Relaxed structures: CuPd(110) on TiN(001) (rock salt structure)

The metal film is strained to fit the substrate, and the learned potential PET-MAD placed it. DFT then relaxed the substrate's upper half and the film's two nearest planes, with the rest of the film rigid.

The substrate's slab alone (40 N and 40 Ti atoms), relaxed in r2SCAN+rVV10:
80
Lattice="2.9876 2.9876 0 -14.9382 14.9382 0 0 0 26.0819" pbc="T T F"
N 0 2.987 5.5
N 2.987 2.987 5.5
N -5.976 5.975 5.5
N -2.988 5.975 5.5
N 0 5.975 5.5
N -5.976 8.963 5.5
N -8.963 11.95 5.5
N -5.976 11.95 5.5
N -11.951 14.938 5.5
N -8.963 14.938 5.5
Ti 1.494 1.493 5.66
Ti -1.494 4.481 5.66
Ti 1.493 4.481 5.66
Ti -4.482 7.469 5.66
Ti -1.494 7.469 5.66
Ti -7.469 10.456 5.66
Ti -4.482 10.456 5.66
Ti -10.457 13.444 5.66
Ti -7.469 13.444 5.66
Ti -10.457 16.431 5.66
Ti 0 0 7.657
N -1.494 1.494 7.657
N 1.494 1.494 7.657
Ti -2.988 2.988 7.657
Ti 0 2.988 7.657
N -4.481 4.481 7.657
N -1.494 4.481 7.657
Ti -5.975 5.975 7.657
Ti -2.988 5.975 7.657
N -7.469 7.469 7.657
N -4.481 7.469 7.657
Ti -8.963 8.963 7.657
Ti -5.975 8.963 7.657
N -10.457 10.457 7.657
N -7.469 10.457 7.657
Ti -11.95 11.95 7.657
Ti -8.963 11.95 7.657
N -13.444 13.444 7.657
N -10.457 13.444 7.657
Ti -11.95 14.938 7.657
N 0 0 9.789
Ti -1.493 1.494 9.769
Ti 1.494 1.494 9.769
N -2.987 2.988 9.789
N 0 2.988 9.789
Ti -4.481 4.482 9.769
Ti -1.493 4.482 9.769
N -5.975 5.976 9.789
N -2.987 5.975 9.789
Ti -7.469 7.469 9.769
Ti -4.481 7.469 9.769
N -8.963 8.963 9.789
N -5.975 8.963 9.789
Ti -10.456 10.457 9.769
Ti -7.469 10.457 9.769
N -11.95 11.951 9.789
N -8.963 11.951 9.789
Ti -13.444 13.445 9.769
Ti -10.456 13.445 9.769
N -11.95 14.938 9.789
Ti 0.001 0 11.785
Ti -2.987 2.988 11.785
Ti 0.001 2.988 11.785
Ti -5.975 5.975 11.785
Ti -2.987 5.976 11.785
Ti -8.962 8.963 11.785
Ti -5.975 8.963 11.785
Ti -11.95 11.951 11.785
Ti -8.962 11.951 11.785
Ti -11.95 14.938 11.785
N -1.493 1.494 11.941
N 1.494 1.494 11.941
N -4.481 4.482 11.941
N -1.493 4.482 11.941
N -7.469 7.469 11.941
N -4.481 7.469 11.941
N -10.456 10.457 11.941
N -7.469 10.457 11.941
N -13.444 13.445 11.941
N -10.456 13.445 11.941

The strained film alone (28 Cu and 28 Pd atoms), relaxed in r2SCAN+rVV10:
56
Lattice="2.9876 2.9876 0 -14.9382 14.9382 0 0 0 26.0819" pbc="T T F"
Pd -0.365 3.331 14.304
Cu 2.196 3.758 14.299
Pd -2.499 5.465 14.304
Cu 0.062 5.892 14.299
Pd -4.633 7.599 14.304
Cu -2.072 8.026 14.299
Pd -6.767 9.733 14.304
Cu -4.206 10.16 14.299
Pd -8.901 11.867 14.304
Cu -6.34 12.294 14.299
Pd -11.035 14.001 14.304
Cu -8.474 14.428 14.299
Pd -13.169 16.135 14.304
Cu -10.608 16.562 14.299
Cu 0.702 2.263 16.346
Cu -1.432 4.397 16.346
Cu -3.566 6.531 16.346
Cu -5.7 8.665 16.346
Cu -7.834 10.799 16.346
Cu -9.968 12.933 16.346
Cu -12.102 15.067 16.346
Pd 1.129 4.824 16.35
Pd -1.005 6.958 16.35
Pd -3.139 9.092 16.35
Pd -5.273 11.226 16.35
Pd -7.407 13.36 16.35
Pd -9.541 15.494 16.35
Pd -11.675 17.628 16.35
Pd -0.362 3.333 18.413
Cu 2.199 3.76 18.413
Pd -2.496 5.467 18.413
Cu 0.065 5.894 18.413
Pd -4.63 7.601 18.413
Cu -2.069 8.028 18.413
Pd -6.764 9.735 18.413
Cu -4.203 10.162 18.413
Pd -8.898 11.869 18.413
Cu -6.337 12.296 18.413
Pd -11.032 14.003 18.413
Cu -8.471 14.43 18.413
Pd -13.166 16.137 18.413
Cu -10.606 16.564 18.413
Cu 0.705 2.266 20.51
Cu -1.429 4.4 20.51
Pd 1.132 4.827 20.51
Cu -3.563 6.534 20.51
Pd -1.002 6.961 20.51
Cu -5.697 8.668 20.51
Pd -3.136 9.095 20.51
Cu -7.831 10.802 20.51
Pd -5.271 11.229 20.51
Cu -9.965 12.936 20.51
Pd -7.405 13.363 20.51
Cu -12.099 15.07 20.51
Pd -9.539 15.497 20.51
Pd -11.673 17.631 20.51
